Relaxed structures from a DFT study of NH2 adsorbed on bare Cu(111)

They can include metastable forms and reference structures, such as a clean host or a free molecule. Learned potentials proposed many of the starting structures, and made any amorphous part.

A slab (Cu64H2N), relaxed in r2SCAN+rVV10 with the first 32 atoms held:
67
Lattice="10.07 0 0 -5.035 8.7209 0 0 0 23" pbc="T T F"
Cu 0 1.454 5
Cu 2.518 1.454 5
Cu 5.035 1.454 5
Cu 7.553 1.454 5
Cu -1.259 3.634 5
Cu 1.259 3.634 5
Cu 3.776 3.634 5
Cu 6.294 3.634 5
Cu -2.518 5.814 5
Cu 0 5.814 5
Cu 2.518 5.814 5
Cu 5.035 5.814 5
Cu -3.776 7.994 5
Cu -1.259 7.994 5
Cu 1.259 7.994 5
Cu 3.776 7.994 5
Cu 1.259 0.727 7.056
Cu 3.776 0.727 7.056
Cu 6.294 0.727 7.056
Cu 8.811 0.727 7.056
Cu 0 2.907 7.056
Cu 2.518 2.907 7.056
Cu 5.035 2.907 7.056
Cu 7.553 2.907 7.056
Cu -1.259 5.087 7.056
Cu 1.259 5.087 7.056
Cu 3.776 5.087 7.056
Cu 6.294 5.087 7.056
Cu -2.518 7.267 7.056
Cu 0 7.267 7.056
Cu 2.518 7.267 7.056
Cu 5.035 7.267 7.056
Cu 2.484 0.014 9.09
Cu 5.004 0.017 9.099
Cu 7.52 0.019 9.089
Cu 10.029 0.022 9.089
Cu 1.224 2.192 9.085
Cu 3.746 2.198 9.099
Cu 6.263 2.198 9.099
Cu 8.775 2.225 9.136
Cu -0.037 4.382 9.121
Cu 2.49 4.385 9.085
Cu 5.006 4.382 9.09
Cu 7.537 4.371 9.111
Cu -1.276 6.549 9.111
Cu 1.201 6.549 9.136
Cu 3.737 6.565 9.089
Cu 6.255 6.563 9.081
Cu -0.026 1.457 11.118
Cu 2.488 1.464 11.129
Cu 4.997 1.475 11.134
Cu 7.507 1.465 11.127
Cu 1.284 3.619 11.069
Cu 3.753 3.654 11.129
Cu 6.241 3.651 11.116
Cu 2.501 5.834 11.118
Cu 4.986 5.84 11.124
Cu -2.615 5.87 11.07
Cu -3.823 8.023 11.124
Cu -1.3 8.031 11.116
Cu 1.225 8.027 11.127
Cu 3.735 8.018 11.127
Cu -1.303 3.622 11.254
Cu -0.012 5.857 11.255
N -0.69 4.757 12.732
H 0.008 4.354 13.35
H -1.401 5.166 13.33

A slab (Cu64H2N), relaxed in r2SCAN+rVV10 with the first 32 atoms held:
67
Lattice="10.07 0 0 -5.035 8.7209 0 0 0 23" pbc="T T F"
Cu 0 1.454 5
Cu 2.518 1.454 5
Cu 5.035 1.454 5
Cu 7.553 1.454 5
Cu -1.259 3.634 5
Cu 1.259 3.634 5
Cu 3.776 3.634 5
Cu 6.294 3.634 5
Cu -2.518 5.814 5
Cu 0 5.814 5
Cu 2.518 5.814 5
Cu 5.035 5.814 5
Cu -3.776 7.994 5
Cu -1.259 7.994 5
Cu 1.259 7.994 5
Cu 3.776 7.994 5
Cu 1.259 0.727 7.056
Cu 3.776 0.727 7.056
Cu 6.294 0.727 7.056
Cu 8.811 0.727 7.056
Cu 0 2.907 7.056
Cu 2.518 2.907 7.056
Cu 5.035 2.907 7.056
Cu 7.553 2.907 7.056
Cu -1.259 5.087 7.056
Cu 1.259 5.087 7.056
Cu 3.776 5.087 7.056
Cu 6.294 5.087 7.056
Cu -2.518 7.267 7.056
Cu 0 7.267 7.056
Cu 2.518 7.267 7.056
Cu 5.035 7.267 7.056
Cu 2.482 0.013 9.094
Cu 5.002 0.014 9.092
Cu 7.525 0.019 9.088
Cu 10.035 0.016 9.089
Cu 1.223 2.195 9.095
Cu 3.74 2.195 9.098
Cu 6.263 2.192 9.088
Cu 8.773 2.227 9.135
Cu -0.049 4.369 9.107
Cu 2.48 4.378 9.091
Cu 4.998 4.381 9.084
Cu 7.525 4.382 9.124
Cu 6.286 6.54 9.135
Cu -1.306 6.55 9.108
Cu 1.229 6.56 9.081
Cu 3.748 6.561 9.09
Cu -0.04 1.465 11.125
Cu 2.47 1.472 11.131
Cu 4.98 1.464 11.13
Cu 7.492 1.452 11.116
Cu 1.228 3.648 11.113
Cu 6.188 3.618 11.071
Cu 3.717 3.653 11.13
Cu 2.48 5.836 11.124
Cu 4.968 5.831 11.118
Cu 0.011 5.868 11.068
Cu -3.827 8.023 11.125
Cu -1.299 8.032 11.112
Cu 1.22 8.02 11.125
Cu 3.732 8.015 11.126
Cu -1.304 3.622 11.256
Cu -2.576 5.859 11.262
N -1.915 4.749 12.745
H -1.198 5.142 13.346
H 7.448 4.355 13.357

A slab (Cu64H2N), relaxed in rev-vdW-DF2 with the first 32 atoms held:
67
Lattice="10.204 0 0 -5.102 8.8369 0 0 0 23.3059" pbc="T T F"
Cu 0 1.473 5.066
Cu 2.551 1.473 5.066
Cu 5.102 1.473 5.066
Cu 7.653 1.473 5.066
Cu -1.276 3.682 5.066
Cu 1.276 3.682 5.066
Cu 3.826 3.682 5.066
Cu 6.378 3.682 5.066
Cu -2.551 5.891 5.066
Cu 0 5.891 5.066
Cu 2.551 5.891 5.066
Cu 5.102 5.891 5.066
Cu -3.826 8.1 5.066
Cu -1.276 8.1 5.066
Cu 1.276 8.1 5.066
Cu 3.826 8.1 5.066
Cu 1.276 0.737 7.15
Cu 3.826 0.737 7.15
Cu 6.378 0.737 7.15
Cu 8.928 0.737 7.15
Cu 0 2.946 7.15
Cu 2.551 2.946 7.15
Cu 5.102 2.946 7.15
Cu 7.653 2.946 7.15
Cu -1.276 5.155 7.15
Cu 1.276 5.155 7.15
Cu 3.826 5.155 7.15
Cu 6.378 5.155 7.15
Cu -2.551 7.364 7.15
Cu 0 7.364 7.15
Cu 2.552 7.364 7.15
Cu 5.102 7.364 7.15
Cu 2.539 0.005 9.231
Cu 7.616 0.024 9.207
Cu 10.165 0.023 9.194
Cu 1.246 2.221 9.208
Cu 3.799 2.225 9.217
Cu 6.347 2.227 9.208
Cu 8.889 2.23 9.207
Cu -0.032 4.426 9.2
Cu 2.524 4.434 9.217
Cu 5.075 4.434 9.217
Cu -1.31 6.647 9.242
Cu 3.802 6.648 9.208
Cu 6.367 6.636 9.231
Cu 1.253 6.652 9.2
Cu 5.045 0.004 9.258
Cu 7.621 4.465 9.258
Cu 0.041 5.868 11.204
Cu -3.928 8.16 11.207
Cu -0.044 1.501 11.271
Cu 2.515 1.505 11.263
Cu 5.073 1.502 11.274
Cu 7.616 1.494 11.276
Cu -1.295 3.683 11.265
Cu 1.254 3.686 11.277
Cu 3.795 3.7 11.283
Cu 6.338 3.692 11.274
Cu 2.537 5.908 11.277
Cu 5.057 5.907 11.263
Cu 1.265 8.117 11.265
Cu 3.78 8.124 11.271
Cu -2.588 5.877 11.413
Cu -1.281 8.14 11.412
N -1.955 7.021 12.893
H -1.247 6.612 13.509
H -2.67 7.434 13.497

A slab (Cu64H2N), relaxed in vdW-DF2 with the first 32 atoms held:
67
Lattice="10.6168 0 0 -5.3084 9.1944 0 0 0 24.2489" pbc="T T F"
Cu 0 1.533 5.271
Cu 2.655 1.533 5.271
Cu 5.308 1.533 5.271
Cu 7.963 1.533 5.271
Cu -1.327 3.831 5.271
Cu 1.327 3.831 5.271
Cu 3.981 3.831 5.271
Cu 6.636 3.831 5.271
Cu -2.655 6.13 5.271
Cu 0 6.13 5.271
Cu 2.655 6.13 5.271
Cu 5.308 6.13 5.271
Cu -3.981 8.428 5.271
Cu -1.327 8.428 5.271
Cu 1.327 8.428 5.271
Cu 3.981 8.428 5.271
Cu 1.327 0.766 7.439
Cu 3.981 0.766 7.439
Cu 6.636 0.766 7.439
Cu 9.289 0.766 7.439
Cu 0 3.065 7.439
Cu 2.655 3.065 7.439
Cu 5.308 3.065 7.439
Cu 7.963 3.065 7.439
Cu -1.327 5.363 7.439
Cu 1.327 5.363 7.439
Cu 3.981 5.363 7.439
Cu 6.636 5.363 7.439
Cu -2.655 7.662 7.439
Cu 0 7.662 7.439
Cu 2.655 7.662 7.439
Cu 5.308 7.662 7.439
Cu 10.579 0.022 9.549
Cu 7.932 0.021 9.573
Cu 1.308 2.302 9.576
Cu 3.965 2.308 9.586
Cu 6.615 2.31 9.574
Cu 9.256 2.314 9.573
Cu -0.023 4.591 9.561
Cu 2.639 4.606 9.586
Cu 5.293 4.607 9.586
Cu -3.971 6.898 9.613
Cu -1.348 6.908 9.636
Cu 1.321 6.919 9.561
Cu 3.969 6.911 9.576
Cu -2.651 9.184 9.613
Cu -2.675 4.652 9.651
Cu -0.058 9.184 9.65
Cu 0.111 6.066 11.637
Cu -4.117 8.507 11.641
Cu 7.941 1.545 11.739
Cu -0.035 1.561 11.736
Cu 2.634 1.555 11.719
Cu 5.301 1.557 11.734
Cu -1.32 3.816 11.726
Cu 1.335 3.811 11.745
Cu 3.97 3.838 11.747
Cu 6.611 3.825 11.734
Cu 2.675 6.133 11.745
Cu 5.279 6.136 11.719
Cu 1.344 8.43 11.726
Cu 3.939 8.445 11.737
Cu -2.686 6.063 11.93
Cu -1.285 8.49 11.929
N -2.018 7.296 13.389
H -1.32 6.893 14.012
H -2.733 7.709 13.986

A slab (Cu64H2N), relaxed in RPBE with the first 32 atoms held:
67
Lattice="10.3882 0 0 -5.1941 8.9965 0 0 0 23.7268" pbc="T T F"
Cu 0 1.5 5.158
Cu 2.598 1.5 5.158
Cu 5.194 1.5 5.158
Cu 7.792 1.5 5.158
Cu -1.299 3.749 5.158
Cu 1.299 3.749 5.158
Cu 3.895 3.749 5.158
Cu 6.493 3.749 5.158
Cu -2.598 5.998 5.158
Cu 0 5.998 5.158
Cu 2.598 5.998 5.158
Cu 5.194 5.998 5.158
Cu -3.895 8.247 5.158
Cu -1.299 8.247 5.158
Cu 1.299 8.247 5.158
Cu 3.895 8.247 5.158
Cu 1.299 0.75 7.279
Cu 3.895 0.75 7.279
Cu 6.493 0.75 7.279
Cu 9.089 0.75 7.279
Cu 0 2.999 7.279
Cu 2.598 2.999 7.279
Cu 5.194 2.999 7.279
Cu 7.792 2.999 7.279
Cu -1.299 5.248 7.279
Cu 1.299 5.248 7.279
Cu 3.895 5.248 7.279
Cu 6.493 5.248 7.279
Cu -2.598 7.497 7.279
Cu 0 7.497 7.279
Cu 2.598 7.497 7.279
Cu 5.194 7.497 7.279
Cu 2.585 0.004 9.398
Cu 5.132 0.002 9.428
Cu 7.752 0.025 9.37
Cu 10.347 0.024 9.355
Cu 1.268 2.26 9.371
Cu 3.867 2.265 9.38
Cu 6.461 2.268 9.372
Cu 9.049 2.271 9.37
Cu -0.033 4.505 9.361
Cu 2.569 4.514 9.379
Cu 5.166 4.515 9.38
Cu 7.758 4.551 9.429
Cu -1.334 6.768 9.411
Cu 1.276 6.772 9.361
Cu 3.871 6.769 9.371
Cu 6.484 6.756 9.399
Cu 0.05 5.969 11.394
Cu -4.008 8.312 11.399
Cu -0.047 1.53 11.465
Cu 2.56 1.532 11.457
Cu 5.164 1.528 11.47
Cu 7.752 1.522 11.47
Cu -1.318 3.75 11.46
Cu 1.278 3.751 11.471
Cu 3.865 3.767 11.478
Cu 6.452 3.761 11.471
Cu 2.585 6.014 11.471
Cu 5.147 6.013 11.457
Cu 1.288 8.263 11.46
Cu 3.846 8.272 11.465
Cu -2.632 5.989 11.635
Cu -1.308 8.282 11.635
N -1.983 7.143 13.136
H -2.694 7.554 13.743
H -1.276 6.736 13.75
